Relaxed structures: Fm-3m Ag(111) on Pnma Ca2Ge(011)

11 cells of Ag(111) on 1 of Ca2Ge(011), with [2-31] along [100]; the film is strained by +1.7% and −3.7% in the plane and +1.0% along its normal. The learned potential PET-MAD placed the film on the substrate, for up to three pairs of terminations. DFT then relaxed up to 6 Å on each side of the interface, with the rest of the substrate held and the rest of the film rigid, and the same atoms of each slab alone.

The interface (Ag55Ca48Ge24), relaxed in r2SCAN+rVV10:
127
Lattice="7.6155 0 0 0 10.2095 0 0 0 50.4" pbc="T T F"
Ca 3.221 3.78 7.34
Ca 0.574 8.887 7.347
Ca 6.296 1.536 8.043
Ca 5.124 6.643 8.043
Ge 1.701 1.372 8.291
Ge 2.105 6.477 8.29
Ge 5.499 4.047 9.424
Ge 5.92 9.154 9.427
Ca 0.832 4.005 9.473
Ca 2.976 9.109 9.468
Ca 3.775 2.023 10.699
Ca 0.034 7.133 10.703
Ca 0.181 0.772 11.178
Ca 3.627 5.876 11.176
Ca 6.441 3.888 12.32
Ca 4.983 8.993 12.32
Ge 1.877 3.675 12.434
Ge 1.931 8.78 12.434
Ge 5.685 1.345 13.683
Ge 5.738 6.449 13.683
Ca 2.633 1.132 13.797
Ca 1.175 6.237 13.797
Ca 3.948 4.218 14.879
Ca 7.475 9.322 14.879
Ca 0.141 3.081 15.488
Ca 3.667 8.185 15.488
Ca 4.983 1.061 16.571
Ca 6.441 6.166 16.571
Ge 1.931 0.849 16.685
Ge 1.877 5.954 16.685
Ge 5.685 3.623 17.934
Ge 5.738 8.728 17.934
Ca 2.633 3.411 18.047
Ca 1.175 8.515 18.047
Ca 7.475 1.391 19.13
Ca 3.948 6.496 19.13
Ca 3.667 0.254 19.739
Ca 0.141 5.359 19.739
Ca 4.983 3.339 20.822
Ca 6.441 8.444 20.822
Ge 1.931 3.127 20.935
Ge 1.877 8.232 20.935
Ge 5.738 0.796 22.184
Ge 5.685 5.901 22.184
Ca 1.175 0.584 22.298
Ca 2.633 5.689 22.298
Ca 7.475 3.669 23.381
Ca 3.948 8.774 23.381
Ca 3.667 2.532 23.99
Ca 0.141 7.637 23.99
Ca 6.441 0.513 25.072
Ca 4.983 5.617 25.072
Ge 1.877 0.3 25.186
Ge 1.931 5.405 25.186
Ge 5.738 3.075 26.435
Ge 5.685 8.179 26.435
Ca 1.131 2.867 26.481
Ca 2.669 7.987 26.49
Ca 3.967 0.872 27.7
Ca 7.465 5.966 27.69
Ca 3.713 4.767 27.997
Ca 0.046 9.866 28.045
Ge 2.034 2.713 29.246
Ge 1.759 7.797 29.258
Ca 6.847 2.754 29.664
Ca 4.565 7.811 29.682
Ge 5.511 0.266 30.661
Ge 5.925 5.362 30.842
Ca 2.292 0.171 30.893
Ca 1.555 5.265 30.927
Ca 4.105 2.981 31.238
Ca 7.313 8.074 31.261
Ag 6.601 1.065 33.04
Ag 4.474 9.415 33.121
Ag 5.125 6.625 33.157
Ag 2.335 7.594 33.342
Ag 1.074 2.893 33.4
Ag 5.917 3.843 33.471
Ag 3.066 4.795 33.63
Ag 0.278 5.77 33.619
Ag 1.66 0.096 33.707
Ag 3.766 1.899 33.776
Ag 7.146 8.557 33.925
Ag 4.091 7.811 35.651
Ag 0.523 1.337 35.9
Ag 5.455 2.277 35.9
Ag 7.52 4.103 35.908
Ag 4.735 5.028 35.898
Ag 1.978 5.99 35.946
Ag 3.346 0.345 36.002
Ag 2.626 3.183 35.982
Ag 6.768 6.857 36.004
Ag 1.292 8.716 36.021
Ag 6.029 9.754 36.009
Ag 4.978 0.641 38.298
Ag 2.209 1.57 38.298
Ag 7.055 2.498 38.298
Ag 4.286 3.426 38.298
Ag 1.517 4.354 38.298
Ag 6.363 5.282 38.298
Ag 3.594 6.21 38.298
Ag 0.824 7.138 38.298
Ag 5.671 8.066 38.298
Ag 2.901 8.995 38.298
Ag 0.132 9.923 38.298
Ag 6.61 0.895 40.66
Ag 3.841 1.823 40.66
Ag 1.071 2.751 40.66
Ag 5.918 3.679 40.66
Ag 3.148 4.607 40.66
Ag 0.379 5.536 40.66
Ag 5.225 6.464 40.66
Ag 2.456 7.392 40.66
Ag 7.302 8.32 40.66
Ag 4.533 9.248 40.66
Ag 1.764 10.176 40.66
Ag 3.395 0.228 43.047
Ag 0.626 1.156 43.047
Ag 5.472 2.084 43.047
Ag 2.703 3.013 43.047
Ag 7.549 3.941 43.047
Ag 4.78 4.869 43.047
Ag 2.01 5.797 43.047
Ag 6.857 6.725 43.047
Ag 4.087 7.653 43.047
Ag 1.318 8.582 43.047
Ag 6.164 9.51 43.047

The strained slab of Fm-3m Ag(111) alone (Ag55), relaxed in r2SCAN+rVV10:
55
Lattice="7.6155 0 0 0 10.2095 0 0 0 23.04" pbc="T T F"
Ag 1.697 0.143 6.77
Ag 6.543 1.07 6.772
Ag 3.772 1.999 6.772
Ag 1.002 2.928 6.772
Ag 5.849 3.855 6.771
Ag 3.079 4.783 6.771
Ag 0.311 5.713 6.771
Ag 5.157 6.639 6.772
Ag 2.388 7.569 6.771
Ag 7.234 8.497 6.771
Ag 4.465 9.424 6.77
Ag 3.33 0.398 9.155
Ag 0.561 1.327 9.155
Ag 5.407 2.255 9.155
Ag 2.639 3.183 9.154
Ag 7.485 4.11 9.154
Ag 4.715 5.039 9.154
Ag 1.945 5.968 9.154
Ag 6.792 6.895 9.154
Ag 4.024 7.825 9.155
Ag 1.255 8.751 9.155
Ag 6.101 9.679 9.154
Ag 4.967 0.651 11.52
Ag 2.198 1.579 11.52
Ag 7.044 2.507 11.52
Ag 4.275 3.435 11.52
Ag 1.506 4.363 11.52
Ag 6.352 5.292 11.52
Ag 3.583 6.22 11.52
Ag 0.813 7.148 11.52
Ag 5.659 8.076 11.52
Ag 2.89 9.004 11.52
Ag 0.121 9.932 11.52
Ag 6.599 0.904 13.883
Ag 3.83 1.833 13.883
Ag 1.06 2.761 13.883
Ag 5.907 3.689 13.883
Ag 3.137 4.617 13.883
Ag 0.368 5.545 13.883
Ag 5.214 6.473 13.883
Ag 2.445 7.401 13.883
Ag 7.291 8.329 13.883
Ag 4.522 9.258 13.883
Ag 1.753 10.186 13.883
Ag 3.384 0.238 16.27
Ag 0.615 1.166 16.27
Ag 5.461 2.094 16.27
Ag 2.692 3.022 16.27
Ag 7.538 3.95 16.27
Ag 4.769 4.878 16.27
Ag 1.999 5.806 16.27
Ag 6.846 6.735 16.27
Ag 4.076 7.663 16.27
Ag 1.307 8.591 16.27
Ag 6.153 9.519 16.27
